Relaxed structures from a DFT study of CF4 adsorbed on bare Ge(100), with buckled dimers (p(2×2))

They can include metastable forms and reference structures, such as a clean host or a free molecule. Learned potentials proposed many of the starting structures, and made any amorphous part.

A slab (CF4Ge56H16), relaxed in r2SCAN+rVV10 with the first 32 atoms held:
77
Lattice="11.3135 0 0 0 11.3135 0 0 0 27" pbc="T T F"
H 3.683 0.842 5.007
H 9.322 0.855 5
H 4.815 1.974 5.007
H 10.459 1.992 5
H 0.855 3.665 5
H 6.498 3.683 5.007
H 1.992 4.802 5
H 7.63 4.815 5.007
H 3.665 6.511 5
H 9.34 6.498 5.007
H 4.802 7.649 5
H 10.472 7.63 5.007
H 0.842 9.34 5.007
H 6.511 9.322 5
H 1.974 10.472 5.007
H 7.649 10.459 5
Ge 2.828 0 5.938
Ge 8.485 0 5.938
Ge 0 2.828 5.938
Ge 5.657 2.828 5.938
Ge 2.828 5.657 5.938
Ge 8.485 5.657 5.938
Ge 0 8.485 5.938
Ge 5.657 8.485 5.938
Ge 1.414 1.414 7.353
Ge 7.071 1.414 7.353
Ge 4.243 4.243 7.353
Ge 9.899 4.243 7.353
Ge 1.414 7.071 7.353
Ge 7.071 7.071 7.353
Ge 4.243 9.899 7.353
Ge 9.899 9.899 7.353
Ge 11.306 0.007 8.761
Ge 8.533 2.782 8.758
Ge 2.781 2.876 8.758
Ge 0.007 5.651 8.759
Ge 5.649 5.665 8.761
Ge 2.875 8.439 8.759
Ge 8.437 8.532 8.759
Ge 5.663 11.306 8.759
Ge 4.216 1.437 10.076
Ge 7.097 4.217 10.076
Ge 9.875 7.097 10.078
Ge 1.44 9.875 10.08
Ge 9.923 1.391 10.262
Ge 1.393 4.269 10.261
Ge 4.266 7.049 10.264
Ge 7.045 9.921 10.262
Ge 5.659 2.823 11.459
Ge 8.488 5.655 11.463
Ge 0.004 8.482 11.466
Ge 2.833 11.31 11.468
Ge 0.004 2.829 11.716
Ge 2.833 5.656 11.722
Ge 5.658 8.482 11.724
Ge 8.484 11.31 11.715
Ge 4.219 4.084 13.049
Ge 1.572 1.451 13.055
Ge 7.104 1.562 13.054
Ge 9.752 4.208 13.054
Ge 7.228 7.096 13.056
Ge 1.45 7.22 13.062
Ge 9.866 9.744 13.051
Ge 4.092 9.864 13.065
Ge 4.967 0.69 13.844
Ge 6.362 4.949 13.828
Ge 10.625 6.346 13.84
Ge 0.688 10.627 13.825
Ge 3.279 2.388 14.669
Ge 8.052 3.261 14.668
Ge 8.933 8.038 14.669
Ge 2.37 8.941 14.669
F 4.397 6.42 16.03
F 5.561 8.239 16.186
C 5.267 7.092 16.776
F 6.372 6.368 16.905
F 4.744 7.321 17.965

A slab (CF4Ge56H16), relaxed in r2SCAN+rVV10 with the first 32 atoms held:
77
Lattice="11.3135 0 0 0 11.3135 0 0 0 27" pbc="T T F"
H 3.683 0.842 5.007
H 9.322 0.855 5
H 4.815 1.974 5.007
H 10.459 1.992 5
H 0.855 3.665 5
H 6.498 3.683 5.007
H 1.992 4.802 5
H 7.63 4.815 5.007
H 3.665 6.511 5
H 9.34 6.498 5.007
H 4.802 7.649 5
H 10.472 7.63 5.007
H 0.842 9.34 5.007
H 6.511 9.322 5
H 1.974 10.472 5.007
H 7.649 10.459 5
Ge 2.828 0 5.938
Ge 8.485 0 5.938
Ge 0 2.828 5.938
Ge 5.657 2.828 5.938
Ge 2.828 5.657 5.938
Ge 8.485 5.657 5.938
Ge 0 8.485 5.938
Ge 5.657 8.485 5.938
Ge 1.414 1.414 7.353
Ge 7.071 1.414 7.353
Ge 4.243 4.243 7.353
Ge 9.899 4.243 7.353
Ge 1.414 7.071 7.353
Ge 7.071 7.071 7.353
Ge 4.243 9.899 7.353
Ge 9.899 9.899 7.353
Ge 11.306 0.007 8.761
Ge 8.531 2.781 8.759
Ge 2.781 2.876 8.759
Ge 0.007 5.65 8.76
Ge 5.65 5.663 8.762
Ge 2.875 8.437 8.758
Ge 8.438 8.533 8.76
Ge 5.665 11.307 8.76
Ge 4.224 1.444 10.077
Ge 7.099 4.219 10.08
Ge 9.877 7.099 10.078
Ge 1.443 9.876 10.078
Ge 9.92 1.389 10.264
Ge 1.387 4.264 10.263
Ge 4.264 7.047 10.263
Ge 7.047 9.925 10.264
Ge 2.836 0.004 11.459
Ge 5.659 2.832 11.471
Ge 8.49 5.659 11.465
Ge 0.002 8.489 11.467
Ge 8.483 0.001 11.727
Ge 11.31 2.825 11.721
Ge 2.824 5.655 11.719
Ge 5.655 8.487 11.717
Ge 1.562 1.431 13.046
Ge 7.216 7.098 13.049
Ge 7.1 1.568 13.067
Ge 4.194 4.084 13.06
Ge 9.745 4.209 13.061
Ge 1.444 7.222 13.058
Ge 9.86 9.739 13.062
Ge 4.089 9.868 13.056
Ge 4.959 0.693 13.844
Ge 6.331 4.965 13.83
Ge 10.618 6.347 13.838
Ge 0.692 10.604 13.831
Ge 3.254 2.375 14.67
Ge 8.024 3.291 14.667
Ge 8.919 8.03 14.669
Ge 2.388 8.923 14.672
F 10.53 1.178 16.05
F 8.658 0.09 16.091
C 9.759 0.372 16.772
F 10.422 10.565 17.021
F 9.442 0.964 17.906

A slab (CF4Ge56H16), relaxed in r2SCAN+rVV10 with the first 32 atoms held:
77
Lattice="11.3135 0 0 0 11.3135 0 0 0 27" pbc="T T F"
H 3.683 0.842 5.007
H 9.322 0.855 5
H 4.815 1.974 5.007
H 10.459 1.992 5
H 0.855 3.665 5
H 6.498 3.683 5.007
H 1.992 4.802 5
H 7.63 4.815 5.007
H 3.665 6.511 5
H 9.34 6.498 5.007
H 4.802 7.649 5
H 10.472 7.63 5.007
H 0.842 9.34 5.007
H 6.511 9.322 5
H 1.974 10.472 5.007
H 7.649 10.459 5
Ge 2.828 0 5.938
Ge 8.485 0 5.938
Ge 0 2.828 5.938
Ge 5.657 2.828 5.938
Ge 2.828 5.657 5.938
Ge 8.485 5.657 5.938
Ge 0 8.485 5.938
Ge 5.657 8.485 5.938
Ge 1.414 1.414 7.353
Ge 7.071 1.414 7.353
Ge 4.243 4.243 7.353
Ge 9.899 4.243 7.353
Ge 1.414 7.071 7.353
Ge 7.071 7.071 7.353
Ge 4.243 9.899 7.353
Ge 9.899 9.899 7.353
Ge 11.307 0.007 8.761
Ge 8.533 2.782 8.758
Ge 2.781 2.876 8.759
Ge 0.007 5.65 8.76
Ge 5.65 5.664 8.762
Ge 2.876 8.439 8.759
Ge 8.437 8.532 8.76
Ge 5.663 11.305 8.76
Ge 4.216 1.436 10.077
Ge 7.097 4.217 10.078
Ge 9.874 7.096 10.078
Ge 1.44 9.874 10.08
Ge 9.922 1.392 10.262
Ge 1.392 4.269 10.263
Ge 4.266 7.05 10.264
Ge 7.045 9.922 10.264
Ge 2.828 0 11.47
Ge 5.655 2.825 11.459
Ge 8.484 5.658 11.466
Ge 0 8.484 11.465
Ge 8.482 0.001 11.717
Ge 0 2.832 11.718
Ge 2.83 5.659 11.721
Ge 5.655 8.486 11.727
Ge 4.22 4.091 13.048
Ge 1.569 1.457 13.058
Ge 7.098 1.565 13.055
Ge 9.745 4.21 13.058
Ge 7.228 7.105 13.06
Ge 1.444 7.223 13.06
Ge 9.866 9.751 13.051
Ge 4.086 9.867 13.067
Ge 4.959 0.694 13.844
Ge 6.36 4.959 13.832
Ge 10.618 6.349 13.838
Ge 0.686 10.635 13.829
Ge 3.276 2.398 14.67
Ge 8.044 3.265 14.672
Ge 8.935 8.047 14.669
Ge 2.362 8.943 14.667
F 4.456 6.434 16.06
F 5.564 8.295 16.088
C 5.279 7.196 16.771
F 6.395 6.521 17.006
F 4.705 7.52 17.914
